Relaxed point defects in ZnSiAs2 (P-42c)

Each is one defect in a periodic cell, named by the atoms that it adds and removes. Nearby atoms may have rearranged, and its site needn't be the most stable one. Unless it was free, the lattice is the bulk crystal's, which may come from another functional.

One Si vacancy (As32Si15Zn16), relaxed in r2SCAN:
63
Lattice="-11.1902 0 0 0 -11.1902 0 5.5951 5.5951 10.9607" pbc="T T T"
As -8.449 -8.524 0.029
Zn -0.009 -5.63 0.023
Si -8.447 -2.763 0
Si -2.761 -2.768 0.009
Zn 0.077 -10.714 0.559
As -4.21 -9.741 1.343
As -6.936 -6.994 1.308
As -6.929 -1.468 1.317
As -1.352 -7.117 1.371
As -9.826 -4.16 1.371
As -4.174 -4.152 1.362
As -1.341 -1.401 1.387
Si -0.069 -8.811 2.499
Si -5.589 -8.373 2.686
Zn -8.448 -5.684 2.729
Zn -2.759 -5.636 2.737
Si -5.591 -2.837 2.74
Si -0.023 -2.817 2.738
Zn -2.853 -0.044 2.767
Zn -8.223 -0.252 2.927
As 1.28 -7.254 3.934
As -4.244 -7.028 4.102
As -7.001 -4.193 4.083
As -1.364 -4.175 4.136
As -4.265 -1.468 4.144
As -1.478 1.417 4.142
As -6.99 1.471 4.063
As 1.316 -1.471 4.158
Si 2.754 -8.389 5.437
Zn 0.028 -5.718 5.399
Si -2.842 -8.384 5.489
Zn -5.607 -5.588 5.477
Si -8.384 -2.829 5.478
Si -2.807 -2.811 5.486
Zn -5.612 0.041 5.492
Zn -0.048 0.035 5.48
As -7.035 -6.983 6.832
As -1.475 -6.97 6.846
As 1.478 -4.298 6.805
As -7.039 -1.375 6.836
As -1.465 -1.363 6.833
As 1.437 1.378 6.83
As -4.16 -4.227 6.852
As -4.211 1.449 6.904
Zn 0.059 -2.784 8.114
Zn -5.586 -2.785 8.226
Si -2.807 0.038 8.201
Si 2.808 0.024 8.206
Zn 0.002 2.817 8.209
Si -2.801 -5.58 8.251
Si 2.864 -5.6 8.258
Zn -5.58 2.929 8.357
As -1.342 -4.194 9.494
As 1.429 -1.35 9.546
As -4.137 -1.341 9.569
As -1.472 1.424 9.59
As 4.172 1.38 9.614
As 1.467 4.225 9.597
As 4.218 -4.196 9.684
As -4.215 4.466 9.822
Zn 0.014 -5.565 10.931
Si 2.784 -2.756 10.928
Zn 0.024 0.055 10.917
